Relaxed structures: SrTiO3/SrGeO3 on La0.5Y0.5GaO3(001)

Each layer is strained to the substrate's lattice, and an alloy is one ordered cell. In a superlattice, the layers' middles were held while the interfaces relaxed.

Bulk SrTiO3, strained in its (001) plane, started from a⁻a⁻c⁺ tilts (SrTiO3), relaxed in r2SCAN:
{"group": "Pnma", "cell": {"a": 5.441, "b": 7.903, "c": 5.441}, "sites": [["O", "4c", 0, 0.75, 0.0003], ["O", "8d", 0.2316, 0.5002, 0.7316], ["Sr", "4c", 0, 0.25, 0.5], ["Ti", "4a", 0, 0, 0]]}

Bulk SrTiO3, strained in its (001) plane, started from a⁻a⁻c⁻ tilts (SrTiO3), relaxed in r2SCAN:
{"group": "C2/c", "cell": {"a": 9.6, "b": 5.441, "c": 5.441, "beta": 124.52}, "sites": [["O", "4e", 0, 0.2507, 0.75], ["O", "8f", 0.2497, 0.0272, 0.7225], ["Sr", "4e", 0, 0.25, 0.25], ["Ti", "4c", 0.25, 0.25, 0]]}

Bulk SrGeO3, strained in its (001) plane, started from a⁻a⁻c⁻ tilts (SrGeO3), relaxed in r2SCAN:
{"group": "C2/c", "cell": {"a": 9.298, "b": 5.441, "c": 5.441, "beta": 125.81}, "sites": [["Ge", "4d", 0.25, 0.25, 0.5], ["O", "4e", 0, 0.2343, 0.25], ["O", "8f", 0.2423, 0.4999, 0.2421], ["Sr", "4e", 0, 0.2496, 0.75]]}

A superlattice of the two layers (11 Ge, 72 O, 24 Sr and 13 Ti atoms), relaxed in r2SCAN:
120
Lattice="5.441 0 0 0 5.441 0 0 -0.0023 46.4437" pbc="T T T"
O 0.044 0.001 1.874
Sr 2.721 0.003 1.889
Sr 0.002 2.723 1.889
O 2.686 2.722 1.911
O 4.087 1.363 3.725
O 4.08 4.087 3.725
Ge 5.439 0.001 3.763
O 1.362 1.356 3.803
Ge 2.723 2.722 3.775
O 1.356 4.081 3.803
Sr 2.722 0 5.654
O 5.369 0.001 5.656
O 2.793 2.721 5.654
Sr 5.44 2.721 5.654
Ge 0 0 7.54
O 1.36 1.36 7.481
Ge 2.72 2.72 7.54
O 1.36 4.081 7.481
O 4.081 1.36 7.599
O 4.081 4.081 7.599
O 0.086 0 9.425
Sr 2.718 0 9.425
Sr 0.002 2.72 9.425
O 2.634 2.721 9.425
Ge 0 0 11.31
O 4.081 1.36 11.252
Ge 2.72 2.72 11.31
O 4.081 4.081 11.252
O 1.36 1.36 11.369
O 1.36 4.081 11.369
Sr 2.723 0 13.195
O 5.355 0 13.195
O 2.807 2.72 13.195
Sr 5.439 2.721 13.195
O 1.357 1.364 15.032
O 1.364 4.085 15.032
Ge 5.439 0 15.082
O 4.077 1.357 15.134
Ge 2.723 2.721 15.082
O 4.084 4.077 15.134
O 0.062 0 16.968
Sr 2.718 0.001 16.968
Sr 0.002 2.722 16.968
O 2.658 2.721 16.968
O 4.1 1.38 18.829
O 4.061 4.1 18.829
Ge 0.001 0.001 18.856
O 1.379 1.341 18.894
Ge 2.719 2.721 18.856
O 1.341 4.062 18.894
Sr 2.721 0.001 20.733
O 5.409 0 20.729
O 2.752 2.72 20.729
Sr 5.44 2.722 20.733
Ti 5.44 0 22.716
O 3.957 1.236 22.736
O 1.237 1.483 22.707
Ti 2.722 2.72 22.716
O 4.205 3.956 22.736
O 1.484 4.203 22.707
O 0.014 -0.001 24.686
Sr 0 2.718 24.681
O 2.707 2.72 24.686
Sr 2.72 5.439 24.681
Ti 0.001 -0.002 26.666
O 1.508 1.211 26.672
O 4.228 1.506 26.659
Ti 2.72 2.719 26.666
O 1.213 3.932 26.672
O 3.934 4.226 26.659
Sr 2.721 -0.002 28.643
O 5.435 -0.001 28.644
O 2.726 2.72 28.644
Sr 5.44 2.719 28.643
Ti 0 -0.001 30.623
O 3.933 1.212 30.626
O 1.213 1.507 30.621
Ti 2.72 2.72 30.623
O 4.228 3.932 30.626
O 1.508 4.228 30.621
O 0.004 -0.001 32.601
Sr 2.72 -0.001 32.601
Sr 0 2.719 32.601
O 2.717 2.719 32.601
Ti 0 -0.001 34.578
O 1.508 1.211 34.581
O 4.228 1.507 34.576
Ti 2.72 2.719 34.578
O 1.213 3.932 34.581
O 3.933 4.227 34.576
Sr 2.721 -0.001 36.556
O 5.437 -0.001 36.556
Sr 0 2.719 36.556
O 2.724 2.719 36.556
Ti 0.001 -0.001 38.537
O 3.934 1.212 38.538
O 1.213 1.507 38.53
Ti 2.72 2.72 38.531
O 4.228 3.933 38.538
O 1.508 4.228 38.53
O 0.009 -0.001 40.517
Sr 2.721 0 40.515
Sr 0.001 2.721 40.515
O 2.713 2.72 40.508
Ti 0 0 42.496
O 1.497 1.224 42.493
O 4.219 1.497 42.475
Ti 2.723 2.721 42.476
O 1.225 3.944 42.493
O 3.945 4.217 42.475
Sr 2.721 0 44.471
O 5.423 -0.001 44.479
Sr 0 2.721 44.471
O 2.74 2.72 44.452
Ge 0.002 0 46.387
O 4.088 1.318 46.407
O 1.32 1.354 46.37
Ti 2.719 2.721 46.393
O 1.357 4.121 46.37
O 4.124 4.085 46.407
